Relaxed crystal structures

GaAlTe5 (Cm), relaxed in r2SCAN+rVV10:
{"group": "Cm", "cell": {"a": 16.098, "b": 4.169, "c": 9.957, "beta": 137.47}, "sites": [["Al", "2a", 0.1141, 0, -0.189], ["Ga", "2a", -0.1359, 0, 0.1186], ["Te", "2a", 0.4887, 0, -0.0393], ["Te", "2a", -0.1026, 0, -0.3438], ["Te", "2a", 0.0773, 0, 0.2624], ["Te", "2a", 0.3061, 0, 0.2074], ["Te", "2a", -0.3298, 0, -0.2801]]}

Ga2SnTe4 (I4), relaxed in r2SCAN+rVV10:
{"group": "I4", "cell": {"a": 8.066, "c": 6.767}, "sites": [["Ga", "4b", 0, 0.5, 0], ["Sn", "2a", 0, 0, 0.0931], ["Te", "8c", 0.1771, 0.6791, 0.2494]]}

Ga2SnTe4 (P4/n), relaxed in r2SCAN+rVV10:
{"group": "P4/n", "origin": 1, "cell": {"a": 8.056, "c": 6.753}, "sites": [["Ga", "2a", 0, 0, 0], ["Ga", "2b", 0, 0, 0.5], ["Sn", "2c", 0, 0.5, 0.0727], ["Te", "8g", 0.1769, 0.1802, 0.2488]]}

Ga8Sn3Te17 (P4), relaxed in r2SCAN+rVV10:
{"group": "P4", "cell": {"a": 11.398, "c": 6.791}, "sites": [["Te", "1a", 0, 0, 0.25], ["Sn", "1b", 0.5, 0.5, 0.0838], ["Sn", "2c", 0, 0.5, 0.5921], ["Ga", "4d", 0.2511, 0.2472, -0.0087], ["Ga", "4d", 0.2523, 0.2515, 0.4964], ["Te", "4d", 0.0739, 0.2545, 0.244], ["Te", "4d", 0.5716, 0.7493, 0.2424], ["Te", "4d", 0.5715, 0.2498, 0.7461], ["Te", "4d", 0.2492, 0.0717, 0.7406]]}

Ga2GeTe4 (I4), relaxed in r2SCAN+rVV10:
{"group": "I4", "cell": {"a": 7.885, "c": 6.798}, "sites": [["Ga", "4b", 0, 0.5, 0], ["Ge", "2a", 0, 0, 0.1172], ["Te", "8c", 0.1749, 0.6886, 0.249]]}

Ga8Sn3Te17 (Pm), relaxed in r2SCAN+rVV10:
{"group": "Pm", "cell": {"a": 16.327, "b": 4.178, "c": 19.955, "beta": 138.57}, "sites": [["Te", "1b", 0, 0.5, 0], ["Sn", "1a", 0.5921, 0, 0.0529], ["Sn", "1b", 0.0902, 0.5, 0.5457], ["Sn", "1a", 0.5935, 0, 0.5511], ["Ga", "1a", 0.1216, 0, 0.9213], ["Ga", "1a", 0.8849, 0, 0.0851], ["Ga", "1b", 0.6254, 0.5, 0.9279], ["Ga", "1b", 0.3754, 0.5, 0.0814], ["Ga", "1a", 0.1213, 0, 0.4225], ["Ga", "1a", 0.8787, 0, 0.5765], ["Ga", "1b", 0.6202, 0.5, 0.4237], ["Ga", "1b", 0.3804, 0.5, 0.5799], ["Te", "1a", 0.0958, 0, 0.1543], ["Te", "1a", 0.9071, 0, 0.8456], ["Te", "1b", 0.5926, 0.5, 0.1642], ["Te", "1b", 0.4276, 0.5, 0.8779], ["Te", "1a", 0.0955, 0, 0.659], ["Te", "1a", 0.9222, 0, 0.3707], ["Te", "1b", 0.598, 0.5, 0.6647], ["Te", "1b", 0.4254, 0.5, 0.3773], ["Te", "1a", 0.3165, 0, 0.1242], ["Te", "1a", 0.6803, 0, 0.8829], ["Te", "1b", 0.834, 0.5, 0.1335], ["Te", "1b", 0.1802, 0.5, 0.8785], ["Te", "1a", 0.329, 0, 0.6279], ["Te", "1a", 0.6703, 0, 0.3746], ["Te", "1b", 0.8324, 0.5, 0.6284], ["Te", "1b", 0.1769, 0.5, 0.3773]]}
